Relaxed surfaces of Mg2SnSiP4 (I-4)

Miller indices refer to the conventional cell with roughly a = 5.8 Å, c = 11.0 Å. A slab's termination, or an adsorbate's site, needn't be the most stable one. Unless it was free, the lattice is the bulk crystal's, which may come from another functional.

A (001) slab with MgP6SiSn2 beyond the crystal's formula (3 Mg, 10 P, 2 Si and 3 Sn atoms), relaxed in r2SCAN+rVV10:
18
Lattice="5.7847 0 0 0 5.7847 0 0 0 28.0656" pbc="T T F"
Sn 2.226 2.504 8.439
P 0.279 0.552 8.942
P 1.429 4.776 10.023
P 4.219 1.518 10.069
Si 2.897 0.165 11.334
Mg 5.737 3.128 11.317
P 1.576 1.553 12.54
P 4.192 4.657 12.629
Sn 0.003 0.233 14.035
Mg 2.907 3.052 14.033
P 1.344 4.389 15.432
P 4.447 1.777 15.535
Mg 2.875 0.142 16.749
Si 0.041 3.113 16.734
P 1.225 1.635 18.031
P 4.482 4.427 18.012
P 5.452 0.492 19.126
Sn 3.489 2.429 19.63

A (001) slab with MgP4Sn beyond the crystal's formula (5 Mg, 12 P, 2 Si and 3 Sn atoms, net moment 2 μB), relaxed in r2SCAN+rVV10:
22
Lattice="5.7847 0 0 0 5.7847 0 0 0 28.0656" pbc="T T F"
P 0.725 2.125 7.344
P 5.06 3.66 7.344
Mg 0 0 8.564
Sn 2.892 2.892 8.583
P 4.168 1.273 10.04
P 1.617 4.511 10.04
Mg 0 2.892 11.22
Si 2.892 0 11.357
P 1.548 1.337 12.571
P 4.237 4.448 12.571
Sn 0 0 14.033
Mg 2.892 2.892 14.033
P 4.448 1.548 15.494
P 1.337 4.237 15.494
Si 0 2.892 16.708
Mg 2.892 0 16.845
P 1.273 1.617 18.026
P 4.511 4.168 18.026
Mg 0 0 19.502
Sn 2.892 2.892 19.483
P 3.66 0.725 20.722
P 2.125 5.06 20.722

A (001) slab with MgSn beyond the crystal's formula (5 Mg, 8 P, 2 Si and 3 Sn atoms, net moment 2 μB), relaxed in r2SCAN+rVV10:
18
Lattice="5.7847 0 0 0 5.7847 0 0 0 25.1591" pbc="T T F"
Sn 2.457 2.543 7.002
Mg 0.416 0.482 7.677
P 4.114 1.387 8.582
P 1.646 4.367 8.611
Mg 5.714 2.937 9.87
Si 2.941 5.737 9.863
P 1.544 1.288 11.054
P 4.194 4.448 11.196
Mg 2.811 2.872 12.579
Sn 0.027 5.766 12.58
P 4.464 1.573 13.963
P 1.306 4.221 14.106
Mg 2.968 0.035 15.287
Si 5.735 2.843 15.297
P 1.407 1.659 16.55
P 4.384 4.124 16.576
Mg 0.502 5.367 17.484
Sn 2.541 3.305 18.157

A (121) slab (10 Mg, 20 P, 5 Si and 5 Sn atoms), relaxed in r2SCAN+rVV10 with the first 14 atoms held:
40
Lattice="6.7899 0 0 0.6026 10.6145 0 0 0 26.5518" pbc="T T F"
P 2.534 8.408 11.063
Si 3.395 2.364 11.564
P 1.267 1.686 11.843
Sn 2.464 6.165 12.193
P 6.864 5.538 12.648
Mg 1.533 9.966 12.822
P 5.981 9.028 13.217
Mg 6.79 3.153 13.451
P 4.396 2.383 13.579
Si 5.859 6.953 14.08
P 3.731 6.275 14.359
Sn 4.326 0.14 14.709
P 2.539 10.127 15.164
Mg 3.395 3.941 15.338
Sn 5.077 6.56 7.176
P 2.559 7.153 7.509
P 1.592 10.443 8.036
P 6.664 3.911 8.409
Mg 4.016 9.93 8.414
Mg 2.097 4.911 8.606
Si 1.452 8.434 9.014
P 6.02 7.898 9.182
Sn 6.864 1.689 9.563
P 4.472 0.949 10.153
Mg 5.864 5.411 10.267
P 3.523 4.448 10.699
Mg 4.935 9.187 11.043
P 1.082 2.955 15.572
P 6.902 6.956 16.102
Mg 2.509 7.731 16.056
Si 0.954 1.035 16.662
P 5.61 0.106 16.952
Sn 6.919 4.657 17.062
P 4.638 3.885 17.612
Mg 5.451 8.296 17.597
Mg 4.032 1.578 18.179
Si 3.223 5.303 18.397
P 3.233 7.431 18.545
P 1.627 1.728 18.815
P 1.485 3.981 19.11

A (116) slab (28 Mg, 56 P, 14 Si and 14 Sn atoms), relaxed in r2SCAN+rVV10 with the first 42 atoms held:
112
Lattice="13.4148 0 0 0 16.3617 0 0 0 25.8907" pbc="T T F"
P 4.803 2.049 10.718
P 4.803 10.23 10.718
Sn 0.637 0 10.97
Mg 7.345 2.045 10.97
Mg 0.637 4.09 10.97
Si 7.345 6.136 10.97
Sn 0.637 8.181 10.97
Mg 7.345 10.226 10.97
Mg 0.637 12.271 10.97
Si 7.345 14.317 10.97
P 7.856 4.269 12.118
P 7.849 8.003 12.121
P 7.856 12.45 12.118
P 7.849 16.184 12.121
P 1.387 2.042 12.227
P 1.387 10.222 12.227
P 1.061 6.139 12.371
P 1.061 14.32 12.371
Mg 10.31 0 12.622
Si 3.603 2.045 12.622
Sn 10.31 4.09 12.622
Mg 3.603 6.136 12.622
Mg 10.31 8.181 12.622
Si 3.603 10.226 12.622
Sn 10.31 12.271 12.622
Mg 3.603 14.317 12.622
P 4.114 0.178 13.77
P 4.107 3.912 13.773
P 4.114 8.359 13.77
P 4.107 12.093 13.773
P 11.06 6.132 13.88
P 11.06 14.313 13.88
P 10.734 2.049 14.024
P 10.734 10.23 14.024
Sn 6.569 0 14.275
Mg 13.276 2.045 14.275
Mg 6.569 4.09 14.275
Si 13.276 6.136 14.275
Sn 6.569 8.181 14.275
Mg 13.276 10.226 14.275
Mg 6.569 12.271 14.275
Si 13.276 14.317 14.275
P 5.736 3.186 7.155
Sn 8.348 0.23 7.286
P 12.172 2.991 7.302
P 12.441 5.213 7.33
P 12.165 11.174 7.317
P 12.488 13.391 7.424
P 5.901 1.096 7.571
Mg 0.875 1.875 7.96
Mg 7.934 4.059 7.988
Mg 0.896 10.143 8.011
Si 0.959 5.73 8.183
Mg 7.579 12.343 8.25
Si 1.039 13.882 8.228
Sn 7.287 8.367 8.278
P 1.79 7.795 8.641
P 8.854 10.257 8.716
P 1.829 15.952 8.68
P 2.078 3.98 8.789
P 2.24 12.165 8.786
P 8.966 2.082 8.984
P 8.5 6.27 9.013
P 8.4 14.53 8.968
Sn 4.787 12.246 9.156
Mg 10.926 14.444 9.237
Si 11.151 2.351 9.279
Sn 4.546 4.018 9.251
Mg 11.033 6.264 9.259
Si 11.111 10.509 9.254
Mg 4.374 16.334 9.279
Mg 4.235 8.171 9.425
P 11.641 0.339 10.309
P 11.61 8.528 10.315
P 11.596 4.125 10.534
P 5.126 6.121 10.504
P 11.559 12.285 10.511
P 5.11 14.305 10.592
P 0.508 4.263 15.398
P 0.346 8.024 15.409
P 7.295 10.199 15.442
P 7.367 14.332 15.367
P 0.33 16.181 15.431
P 0.394 12.435 15.5
P 7.298 2.016 15.626
P 6.902 6.157 15.687
Si 9.476 10.194 15.902
Mg 2.796 0.153 15.98
Si 9.572 2.169 16.006
Mg 9.687 14.497 16.007
Sn 3.013 4.011 16.073
Mg 9.429 6.106 16.087
Mg 2.84 8.312 16.097
Sn 2.938 12.084 16.089
P 4.19 14.33 16.639
Mg 12.089 4.395 17.086
P 9.467 12.118 17.127
Si 5.472 7.116 17.154
Sn 12.11 7.376 17.238
P 9.994 0.379 17.339
P 9.734 3.9 17.35
P 9.921 8.473 17.27
Mg 11.959 12.709 17.254
Si 6.398 13.873 17.288
Sn 12.162 15.637 17.34
Mg 5.525 1.338 17.384
P 3.556 6.16 17.368
Mg 5.879 10.166 17.528
P 3.167 2.062 17.565
P 3.35 10.27 17.65
P 7.568 12.211 18.314
P 5.125 15.237 18.439

A (211) slab (10 Mg, 20 P, 5 Si and 5 Sn atoms), relaxed in r2SCAN+rVV10 with the first 15 atoms held:
40
Lattice="6.7899 0 0 -0.6026 10.6145 0 0 0 26.3987" pbc="T T F"
Mg 0 0 11.061
P 0.594 6.138 11.404
Si 5.257 6.814 11.69
P -0.074 2.248 12.193
Sn 4.326 3.013 12.319
P 5.135 8.886 12.559
Mg 2.792 9.826 12.948
P 4.256 5.393 13.12
Mg 1.862 6.025 13.577
P 3.058 1.549 13.92
Si 0.931 2.225 14.206
P 1.787 8.274 14.709
Sn 6.187 9.038 14.835
P 0.809 4.297 15.075
Mg 5.257 5.237 15.464
P 2.182 0.124 7.314
P 1.175 8.556 7.378
Sn 0.183 1.617 7.896
P 0.167 4.001 7.888
Mg 5.597 8.372 8.249
Mg 4.686 4.406 8.796
P 5.399 0.014 8.864
Si 3.3 0.667 9.264
P 4.234 6.766 9.633
Sn 1.835 7.717 9.762
P 3.227 2.798 9.985
Mg 0.907 3.802 10.402
P 1.781 9.975 10.768
P 6.657 0.808 15.573
Mg 4.231 1.185 16.201
P 4.846 7.625 16.4
Si 2.703 8.386 16.799
P 4.214 3.514 17.171
Sn 1.945 4.591 17.385
Mg 1.207 0.858 17.717
P 2.744 10.257 17.933
P 1.985 6.91 18.328
Mg 6.289 6.949 18.312
Si 5.751 4.351 18.487
P 0.648 3.041 18.918

A (102) slab (24 Mg, 48 P, 12 Si and 12 Sn atoms), relaxed in r2SCAN+rVV10 with the first 46 atoms held:
96
Lattice="11.5695 0 0 0 15.8537 0 0 0 26.185" pbc="T T F"
P 4.215 7.959 10.939
P 10 7.959 10.939
Mg 2.892 1.853 10.955
Mg 8.677 1.853 10.955
Mg 2.892 5.816 10.955
Mg 8.677 5.816 10.955
Si 2.892 9.78 10.955
Si 8.677 9.78 10.955
P 4.21 11.604 10.968
P 9.995 11.604 10.968
Sn 2.892 13.743 10.955
Sn 8.677 13.743 10.955
P 4.462 15.698 11.115
P 10.247 15.698 11.115
P 1.575 9.673 12.777
P 7.36 9.673 12.777
P 1.318 1.566 12.945
P 7.102 1.566 12.945
Sn 0 3.705 12.933
Sn 5.785 3.705 12.933
Mg 0 7.669 12.933
Mg 5.785 7.669 12.933
Mg 0 11.632 12.933
Mg 5.785 11.632 12.933
P 1.323 13.775 12.917
P 7.107 13.775 12.917
Si 0 15.596 12.933
Si 5.785 15.596 12.933
P 1.57 5.66 13.093
P 7.354 5.66 13.093
P 4.467 15.489 14.754
P 10.252 15.489 14.754
Mg 2.892 1.595 14.91
Mg 8.677 1.595 14.91
P 4.215 3.737 14.894
P 10 3.737 14.894
Si 2.892 5.558 14.91
Si 8.677 5.558 14.91
P 4.21 7.382 14.923
P 9.995 7.382 14.923
Sn 2.892 9.521 14.91
Sn 8.677 9.521 14.91
Mg 2.892 13.485 14.91
Mg 8.677 13.485 14.91
P 4.462 11.477 15.07
P 10.247 11.477 15.07
P 9.084 3.474 7.843
P 7.911 5.272 8.526
P 7.537 2.094 8.728
P 1.808 13.815 8.743
P 7.631 13.769 8.707
P 1.136 5.52 8.826
P 1.328 2.208 8.866
P 1.77 9.753 9.009
P 7.502 9.785 9.072
Si 11.354 3.694 9.223
Mg 0.418 15.785 9.245
Mg 0.386 11.867 9.338
Mg 6.148 11.87 9.329
Mg 6.258 15.661 9.272
Sn 0.345 7.76 9.4
Si 6.557 3.881 9.51
Sn 6.424 7.66 9.786
P 4.645 3.905 10.678
P 10.12 3.863 11.036
P 7.32 5.437 16.726
P 1.619 5.425 16.752
P 1.225 9.464 16.785
Mg 5.792 3.433 16.899
Mg 0.015 3.475 16.904
Mg 5.796 7.468 16.875
Si 11.525 11.322 16.886
Sn 0.046 15.239 16.876
Sn 5.854 15.256 16.868
P 7.337 1.44 17.046
Mg 11.496 7.304 16.992
P 7.12 9.592 17
Si 5.622 11.351 17.038
P 1.4 13.127 16.95
P 7.121 13.101 16.989
P 1.524 1.447 17.057
Sn 3.639 5.599 18.239
Si 9.092 1.347 18.311
Si 3.304 1.498 18.302
Sn 9.096 5.293 18.455
Mg 9.173 9.288 18.533
Mg 9.129 13.106 18.534
Mg 3.414 13.428 18.495
Mg 2.146 10.657 18.705
P 10.152 15.4 18.937
P 4.307 3.294 19.026
P 10.756 11.215 18.956
P 4.555 11.283 18.996
P 4.455 15.618 18.961
P 10.13 3.103 19.084
P 10.312 7.162 19.282

A (103) slab (16 Mg, 32 P, 8 Si and 8 Sn atoms), relaxed in r2SCAN+rVV10 with the first 24 atoms held:
64
Lattice="5.7847 0 0 0 20.4611 0 0 0 26.5777" pbc="T T F"
P 4.462 5.176 11.16
P 1.57 15.407 11.16
Mg 2.892 7.177 11.392
Mg 0 17.408 11.392
P 4.467 9.174 11.626
P 1.575 19.405 11.626
Mg 0 0.836 12.158
Mg 2.892 11.066 12.158
P 1.323 2.941 12.556
P 4.215 13.172 12.556
Si 0 4.724 12.924
Si 2.892 14.955 12.924
P 1.318 6.512 13.289
P 4.21 16.742 13.289
Sn 0 8.613 13.69
Sn 2.892 18.843 13.69
P 4.462 0.27 14.225
P 1.57 10.5 14.225
Mg 2.892 2.271 14.456
Mg 0 12.502 14.456
P 4.467 4.268 14.69
P 1.575 14.499 14.69
Mg 2.892 6.16 15.222
Mg 0 16.39 15.222
P 3.448 5.311 7.46
P 4.541 9.788 7.902
P 1.794 20.265 7.958
Sn 3.099 7.738 8.122
Sn 0.717 17.984 8.232
P 4.585 13.98 8.344
P 1.852 4.14 8.484
Mg 0.476 1.791 8.564
Mg 3.225 11.894 8.598
Mg 5.613 5.573 8.987
Mg 3.121 15.788 9.202
P 4.261 18.081 9.382
P 1.121 7.689 9.558
Si 5.745 9.603 9.814
Si 2.961 19.904 9.814
P 4.282 1.274 10.167
P 1.281 11.393 10.163
Sn 5.694 13.543 10.507
Sn 2.901 3.336 10.658
P 1.347 18.466 15.549
P 4.17 8.313 15.632
Si 0.035 20.189 15.956
Si 2.771 10.068 16.13
P 1.4 1.487 16.418
P 4.175 11.873 16.424
Sn 0.106 3.659 16.776
Sn 2.802 13.924 16.79
P 4.083 16.021 17.116
P 1.547 5.649 17.372
Mg 0.132 7.84 17.425
Mg 2.685 18.058 17.606
P 4.816 19.434 17.885
Mg 3.363 1.181 18.033
P 1.743 9.694 18.041
Mg 0.302 11.74 18.051
Si 3.6 5.444 18.156
Si 0.064 15.984 18.336
P 4.285 3.392 18.678
P 1.2 14.126 18.788
P 0.485 18.091 19.015

A (305) slab (32 Mg, 64 P, 16 Si and 16 Sn atoms), relaxed in r2SCAN+rVV10 with the first 44 atoms held:
128
Lattice="5.7847 0 0 0 43.5197 0 0 0 25.8686" pbc="T T F"
P 1.318 1.92 10.969
P 4.21 23.68 10.969
Si 0 0.102 11.122
Si 2.892 21.862 11.122
P 4.215 20.048 11.271
P 1.323 41.808 11.271
P 4.467 15.95 11.505
Mg 2.892 17.915 11.482
P 1.575 37.71 11.505
Mg 0 39.675 11.482
Mg 2.892 13.968 11.842
Mg 0 35.728 11.842
Sn 2.892 10.021 12.203
P 4.462 11.983 12.184
Sn 0 31.781 12.203
P 1.57 33.743 12.184
P 4.21 7.892 12.41
P 1.318 29.652 12.41
Si 2.892 6.074 12.563
Si 0 27.834 12.563
P 4.215 4.26 12.712
P 1.323 26.019 12.712
P 4.467 0.162 12.946
Mg 2.892 2.127 12.923
P 1.575 21.922 12.946
Mg 0 23.887 12.923
Mg 0 19.94 13.283
Mg 2.892 41.7 13.283
Sn 0 15.993 13.643
P 1.57 17.954 13.625
Sn 2.892 37.753 13.643
P 4.462 39.714 13.625
P 1.318 13.864 13.85
P 4.21 35.624 13.85
Si 0 12.046 14.004
Si 2.892 33.806 14.004
P 1.323 10.231 14.153
P 4.215 31.991 14.153
P 1.575 6.134 14.386
Mg 0 8.099 14.364
P 4.467 27.894 14.386
Mg 2.892 29.859 14.364
Mg 0 4.152 14.724
Mg 2.892 25.912 14.724
P 1.822 41.468 6.97
Mg 0.184 43.065 7.63
P 1.785 37.449 7.71
P 4.688 15.909 7.755
Mg 0.401 39.549 7.817
P 4.269 11.783 7.868
P 1.357 33.407 7.862
P 4.455 8.26 8.144
P 1.506 29.903 8.16
Mg 3.468 18.097 8.295
P 4.693 4.058 8.428
Sn 3.244 13.991 8.392
Sn 0.316 35.572 8.393
P 1.715 25.754 8.459
Si 3.336 9.962 8.721
Si 0.414 31.603 8.739
Mg 3.343 6.115 8.886
Mg 0.37 27.745 8.935
Sn 5.598 19.954 9.1
P 1.705 21.692 9.186
P 4.361 0.092 9.347
Mg 3.18 2.365 9.334
Mg 0.361 23.799 9.257
Sn 2.815 41.589 9.26
P 1.296 17.851 9.545
P 4.233 39.492 9.465
Si 0.065 16.005 9.688
Si 2.893 37.69 9.657
P 1.28 14.1 9.846
P 4.157 35.818 9.87
Mg 5.757 11.957 9.978
Mg 2.844 33.672 9.966
P 1.582 10.033 10.062
P 4.448 31.756 10.08
Mg 0.004 8.015 10.34
Mg 2.876 29.716 10.33
Sn 2.821 25.768 10.645
Sn 5.734 4.084 10.676
P 1.584 6.019 10.708
P 4.421 27.764 10.771
P 1.508 2.134 15.046
Sn 2.956 21.942 15.019
P 4.471 23.913 14.975
Sn 0.014 0.103 15.122
P 1.331 41.517 15.281
P 4.319 19.883 15.404
P 4.223 16.22 15.629
Si 2.871 18.054 15.56
P 1.306 37.927 15.611
Si 5.712 39.746 15.558
P 4.423 12.111 15.788
P 1.522 33.831 15.791
Mg 2.829 14.114 15.935
Mg 5.708 35.834 15.933
Mg 2.888 10.137 16.208
Mg 5.758 31.876 16.197
Si 3.265 2.204 16.342
P 4.366 8.126 16.473
P 1.468 29.863 16.501
Sn 2.895 6.039 16.556
Sn 5.715 27.857 16.557
P 4.345 3.98 16.913
Si 5.542 23.867 16.908
P 1.101 25.713 16.864
Mg 3.226 41.659 16.922
P 4.302 0.428 17.106
Mg 0.484 20.001 17.094
Mg 0.393 16.157 17.286
P 1.73 22.464 17.267
Mg 3.254 37.858 17.281
Sn 0.409 12.138 17.547
Sn 3.276 33.86 17.55
P 4.762 39.813 17.522
P 1.946 18.102 17.551
Si 0.402 8.114 17.67
Si 3.196 29.866 17.805
P 1.593 14.103 18.185
P 4.478 35.798 18.199
P 1.184 6.232 18.333
P 1.397 9.973 18.323
Mg 3.079 25.769 18.336
P 3.665 23.277 18.374
P 4.281 31.687 18.356
P 4.204 28.083 18.577

A (132) slab (12 Mg, 24 P, 6 Si and 6 Sn atoms), relaxed in r2SCAN+rVV10 with the first 22 atoms held:
48
Lattice="6.7899 0 0 3.0668 15.4103 0 0 0 25.1055" pbc="T T F"
Si 3.395 3.257 10.626
Sn 2.464 7.11 10.626
Mg 8.323 10.962 10.626
Mg 7.393 14.815 10.626
P 4.998 14.076 10.879
P 1.267 2.634 11.013
P 6.864 6.565 11.178
P 5.981 10.102 11.17
Mg 0.931 0.49 12.36
Mg 6.79 4.343 12.36
Si 5.859 8.196 12.36
Sn 4.928 12.048 12.36
P 4.396 3.604 12.612
P 3.731 7.572 12.746
P 2.539 11.504 12.911
P 8.445 15.04 12.903
Sn 4.326 1.576 14.093
Mg 3.395 5.429 14.093
Mg 2.464 9.281 14.093
Si 8.323 13.134 14.093
P 6.86 8.543 14.345
P 6.196 12.511 14.479
P 0.668 0.576 7.427
Mg 6.049 15.265 8.125
Si 2.915 14.241 8.413
P 7.801 13.301 8.658
Sn 6.672 2.623 8.805
P 2.278 9.081 9.088
P 4.568 12.918 9.052
Mg 5.758 5.368 9.234
P 3.3 5.099 9.327
Mg 4.363 10.278 9.286
P 4.378 1.633 9.467
P 1.078 4.593 14.482
P 1.942 1.14 14.875
Mg 5.602 10.288 15.644
Mg 4.621 14.187 15.58
Sn 6.851 6.454 15.693
Si 0.824 2.903 15.891
P 9.143 13.273 16.185
P 5.654 1.865 16.273
P 4.583 5.749 16.404
P 3.392 9.382 16.616
Si 3.119 7.22 16.937
Sn 8.213 11.06 16.91
Mg 3.993 3.452 17.187
P 1.607 3.883 17.885
P 1.375 6.119 17.874

A (111) slab (24 Mg, 48 P, 12 Si and 12 Sn atoms), relaxed in r2SCAN+rVV10 with the first 36 atoms held:
96
Lattice="8.1809 0 0 0 23.1705 0 0 0 25.801" pbc="T T F"
Mg 0 10.141 10.987
Sn 4.09 10.141 10.987
Sn 0 21.726 10.987
Mg 4.09 21.726 10.987
P 2.049 11.564 11.333
P 6.139 23.149 11.333
P 6.132 11.438 11.667
P 2.042 23.023 11.667
Si 2.045 6.884 11.944
Mg 6.136 6.884 11.944
Mg 2.045 18.469 11.944
Si 6.136 18.469 11.944
P 0.178 8.058 12.391
P 3.912 8.061 12.384
P 4.269 19.643 12.391
P 8.003 19.646 12.384
Mg 0 3.626 12.9
Sn 4.09 3.626 12.9
Sn 0 15.212 12.9
Mg 4.09 15.212 12.9
P 2.049 5.049 13.247
P 6.139 16.634 13.247
P 6.132 4.923 13.58
P 2.042 16.508 13.58
Si 2.045 0.369 13.857
Mg 6.136 0.369 13.857
Mg 2.045 11.954 13.857
Si 6.136 11.954 13.857
P 0.178 1.543 14.304
P 3.912 1.546 14.297
P 4.269 13.129 14.304
P 8.003 13.131 14.297
Sn 0 8.697 14.814
Mg 4.09 8.697 14.814
Mg 0 20.282 14.814
Sn 4.09 20.282 14.814
P 2.024 1.868 7.438
Mg 0.105 0.379 7.684
Sn 3.909 0.448 7.652
P 6.102 1.56 7.808
P 1.672 12.365 7.98
P 7.824 11.842 8.334
P 7.993 9.666 8.379
P 3.968 21.182 8.377
Sn 0.061 5.005 8.53
P 4.366 9.935 8.465
P 0.217 21.148 8.473
Sn 4.166 16.439 8.553
Mg 6.165 19.986 8.643
Si 6.089 8.607 8.708
Mg 2.173 8.682 8.665
Si 2.118 20.053 8.659
P 6.232 6.542 9.336
Mg 4.114 5.265 9.445
P 2.204 18.029 9.376
Mg 0.062 16.821 9.501
P 1.948 6.415 9.722
P 6.029 17.844 9.783
Si 6.195 1.877 10.04
Mg 6.189 13.243 9.967
Si 2.067 13.364 9.977
Mg 2.009 1.908 10.078
P 3.957 14.556 10.328
P 7.991 3.151 10.401
P 4.282 2.996 10.48
P 0.193 14.562 10.461
P 6.137 10.126 15.116
P 2.043 21.692 15.142
P 2.049 10 15.496
P 6.139 21.527 15.625
Mg 6.165 16.778 15.707
Si 6.165 5.482 15.787
Si 2.028 17.063 15.799
Mg 1.937 5.351 15.982
P 4.216 6.513 16.002
P 3.997 18.251 16.282
P 7.949 6.741 16.363
P 0.101 18.183 16.482
Mg 4.157 2.274 16.839
Sn 8.171 2.371 16.772
Mg 8.167 13.636 16.752
Sn 4.153 13.795 16.833
P 1.995 15.257 17.083
Mg 6.128 19.481 17.143
P 6.15 3.749 17.189
Si 1.901 11.106 17.395
Mg 2.027 22.867 17.395
Mg 6.156 10.911 17.498
P 6.222 15.081 17.484
Si 5.982 22.788 17.549
P 2.054 3.376 17.559
P 7.907 0.267 18.274
P 3.83 11.793 18.291
P 4.209 0.175 18.513
P 0.178 11.744 18.458
Sn 0.045 16.422 18.649

A (305) slab (32 Mg, 64 P, 16 Si and 16 Sn atoms), relaxed in r2SCAN+rVV10 with the first 46 atoms held:
128
Lattice="5.7847 0 0 0 43.5197 0 0 0 25.8461" pbc="T T F"
P 4.215 4.26 10.911
P 1.323 26.019 10.911
P 4.467 0.162 11.145
Mg 2.892 2.127 11.122
P 1.575 21.922 11.145
Mg 0 23.887 11.122
Mg 0 19.94 11.482
Mg 2.892 41.7 11.482
Sn 0 15.993 11.842
P 1.57 17.954 11.824
Sn 2.892 37.753 11.842
P 4.462 39.714 11.824
P 1.318 13.864 12.049
P 4.21 35.624 12.049
Si 0 12.046 12.203
Si 2.892 33.806 12.203
P 1.323 10.231 12.352
P 4.215 31.991 12.352
P 1.575 6.134 12.585
Mg 0 8.099 12.563
P 4.467 27.894 12.585
Mg 2.892 29.859 12.563
Mg 0 4.152 12.923
Mg 2.892 25.912 12.923
Sn 0 0.205 13.283
P 1.57 2.166 13.265
Sn 2.892 21.965 13.283
P 4.462 23.926 13.265
P 4.21 19.836 13.49
P 1.318 41.595 13.49
Si 2.892 18.018 13.643
Si 0 39.777 13.643
P 4.215 16.203 13.793
P 1.323 37.963 13.793
P 4.467 12.106 14.026
Mg 2.892 14.071 14.004
P 1.575 33.865 14.026
Mg 0 35.83 14.004
Mg 2.892 10.124 14.364
Mg 0 31.883 14.364
Sn 2.892 6.177 14.724
P 4.462 8.138 14.705
Sn 0 27.936 14.724
P 1.57 29.898 14.705
P 4.21 4.048 14.931
P 1.318 25.807 14.931
P 4.679 0.108 7.397
P 1.352 17.705 7.538
P 1.592 21.977 7.498
P 4.255 39.497 7.511
P 1.5 14.157 7.811
P 4.408 35.958 7.803
Mg 3.444 2.304 7.908
Sn 3.24 41.712 8.033
P 1.684 9.977 8.104
Sn 0.377 19.944 8.072
P 4.591 31.757 8.092
Si 0.434 15.888 8.386
Si 3.324 37.678 8.372
Mg 0.371 12.01 8.571
Mg 3.274 33.799 8.551
Sn 5.564 4.129 8.725
P 1.657 5.867 8.761
P 4.652 27.717 8.817
Mg 0.342 8.021 8.886
Mg 3.24 29.83 8.912
P 4.342 23.639 8.956
P 1.289 2.051 9.187
Si 0.062 0.208 9.325
Si 2.868 21.951 9.282
Sn 3.253 25.752 9.399
P 4.158 20.067 9.493
P 1.277 41.823 9.493
Mg 2.876 17.923 9.594
Mg 5.751 39.689 9.603
P 4.454 15.98 9.73
P 1.569 37.767 9.718
Mg 2.882 13.953 9.953
Mg 5.776 35.744 9.962
Sn 2.82 9.976 10.272
Sn 5.7 31.8 10.275
P 4.415 11.973 10.415
P 1.535 33.766 10.4
P 4.178 7.85 10.571
P 1.319 29.703 10.595
Si 2.845 6.002 10.676
Si 0.025 27.872 10.722
Si 2.821 2.247 15.2
Si 5.739 23.973 15.178
P 4.208 0.429 15.271
P 1.347 22.175 15.288
P 1.527 18.05 15.44
P 4.411 39.853 15.429
Mg 5.727 20.06 15.55
Mg 2.814 41.866 15.561
Mg 5.758 16.092 15.826
Mg 2.876 37.893 15.833
P 1.466 14.072 16.147
P 4.411 35.89 16.142
Sn 5.708 12.07 16.2
Sn 2.927 33.836 16.161
P 4.261 31.728 16.427
P 1.093 9.923 16.538
Mg 3.197 25.667 16.532
Si 5.534 8.083 16.626
P 4.075 28.069 16.64
Si 2.811 29.969 16.6
Mg 0.366 4.189 16.658
Mg 0.363 0.41 16.927
Mg 3.316 22.037 16.925
P 1.691 6.65 16.981
P 1.899 2.344 17.189
Sn 3.283 18.069 17.188
P 4.843 24.008 17.193
Sn 0.377 39.961 17.183
Si 0.392 35.981 17.401
Si 3.189 14.081 17.456
P 4.521 19.988 17.841
P 1.594 41.881 17.84
Mg 3.085 9.984 17.988
P 4.285 15.896 18
Mg 0.409 32.026 18.017
P 1.407 37.81 17.994
P 3.642 7.473 18.083
Mg 0.103 28.683 18.115
P 4.204 12.297 18.225
P 1.495 34.274 18.209
P 1.936 30.123 18.641

A (114) slab (10 Mg, 20 P, 5 Si and 5 Sn atoms), relaxed in r2SCAN+rVV10 with the first 16 atoms held:
40
Lattice="8.1809 0 0 4.0904 9.8132 0 0 0 24.5021" pbc="T T F"
P 3.912 3.899 10.481
P 8.359 3.892 10.485
Sn 4.09 6.403 10.565
Mg 8.181 6.403 10.565
P 10.23 7.354 11.678
Mg 6.136 9.605 11.695
Si 10.226 9.605 11.695
P 6.132 7.057 11.875
P 4.269 0.482 12.744
P 8.003 0.489 12.74
Mg 4.09 2.993 12.824
Sn 8.181 2.993 12.824
P 6.139 3.944 13.937
Si 6.136 6.195 13.954
Mg 10.226 6.195 13.954
P 2.042 3.647 14.134
P 9.427 3.92 7.294
P 7.19 4.204 7.297
Mg 10.333 6.199 7.608
Si 6.655 6.263 7.807
Sn 4.214 0.367 7.909
P 4.541 7.103 8.094
P 8.296 7.596 8.222
Mg 4.278 9.609 8.656
P 2.214 0.961 9.413
Mg 6.182 3.122 9.447
Si 1.959 3.198 9.402
P 6.188 0.588 9.574
P 4.257 6.804 15.006
P 8.01 6.941 14.954
Mg 3.967 9.352 15.168
Sn 8.243 9.484 15.16
P 1.994 0.511 16.081
Si 1.938 2.742 16.179
Mg 6.059 2.504 16.336
P 6.085 0.017 16.6
Mg 7.792 5.329 16.836
Sn 4.852 5.344 16.972
P 8.355 3.031 17.464
P 3.717 3.268 17.482

A (114) slab (10 Mg, 20 P, 5 Si and 5 Sn atoms), relaxed in r2SCAN+rVV10 with the first 16 atoms held:
40
Lattice="8.1809 0 0 4.0904 9.8132 0 0 0 24.5021" pbc="T T F"
P 3.912 3.899 10.481
P 8.359 3.892 10.485
Sn 4.09 6.403 10.565
Mg 8.181 6.403 10.565
P 10.23 7.354 11.678
Mg 6.136 9.605 11.695
Si 10.226 9.605 11.695
P 6.132 7.057 11.875
P 4.269 0.482 12.744
P 8.003 0.489 12.74
Mg 4.09 2.993 12.824
Sn 8.181 2.993 12.824
P 6.139 3.944 13.937
Si 6.136 6.195 13.954
Mg 10.226 6.195 13.954
P 2.042 3.647 14.134
P 9.429 3.915 7.291
P 7.195 4.197 7.299
Mg 10.336 6.194 7.605
Si 6.659 6.26 7.803
Sn 4.214 0.364 7.905
P 4.543 7.1 8.092
P 8.299 7.594 8.22
Mg 4.278 9.605 8.648
P 2.214 0.956 9.412
Mg 6.181 3.119 9.449
Si 1.958 3.194 9.4
P 6.191 0.586 9.571
P 4.256 6.816 15.002
P 8.011 6.958 14.951
Mg 3.961 9.359 15.178
Sn 8.24 9.5 15.158
P 1.994 0.54 16.086
Si 1.946 2.775 16.2
Mg 6.1 2.556 16.351
P 6.075 0.067 16.603
Mg 7.797 5.413 16.887
Sn 4.847 5.387 16.997
P 8.38 3.124 17.498
P 3.735 3.298 17.501
